Relaxed surfaces of Ga2O3 (C2/m)

Miller indices refer to the conventional cell with roughly a = 12.2 Å, b = 3.0 Å, c = 5.8 Å, beta = 103.8°. A slab's termination, or an adsorbate's site, needn't be the most stable one. Unless it was free, the lattice is the bulk crystal's, which may come from another functional.

A (100) slab with H added as an adsorbate (Ga16HO24, net moment 0.3 μB), relaxed in r2SCAN with the first 26 atoms held:
41
Lattice="-6.0781 0 0 -3.0391 -5.8084 0 0 0 24.0166" pbc="T T F"
O -6.078 -5.623 5.756
O -3.039 -5.623 5.756
O -6.078 -3.117 5.773
O -3.039 -3.117 5.773
Ga -7.598 -4.373 6.028
Ga -4.559 -4.373 6.028
Ga -6.078 -1.462 6.626
Ga -3.039 -1.462 6.626
O -4.559 -1.451 7.688
O -1.52 -1.451 7.688
O -7.598 -4.391 7.921
O -4.559 -4.391 7.921
Ga -6.078 -4.361 8.943
Ga -3.039 -4.361 8.943
Ga -4.559 -1.53 9.636
Ga -1.52 -1.53 9.636
O -6.078 -2.741 9.781
O -3.039 -2.741 9.781
O -6.078 -0.172 9.843
O -3.039 -0.172 9.843
O -7.598 -4.571 11.735
O -4.559 -4.571 11.735
O -4.559 -1.331 11.673
O -1.52 -1.331 11.673
Ga -6.078 -5.782 11.881
Ga -3.039 -5.782 11.881
Ga -7.598 -2.954 12.576
Ga -4.559 -2.941 12.572
O -6.081 -2.919 13.643
O -3.037 -2.918 13.643
O -6.056 -0.074 13.832
O -3.061 -0.075 13.832
Ga -4.558 -5.787 14.795
Ga -4.558 -0.067 14.949
Ga -6.017 -3.034 15.539
Ga -3.103 -3.037 15.538
O -4.56 -4.277 15.838
O -7.598 -4.163 15.784
O -4.558 -1.728 15.833
O -1.513 -1.557 15.927
H -1.513 -1.294 16.863
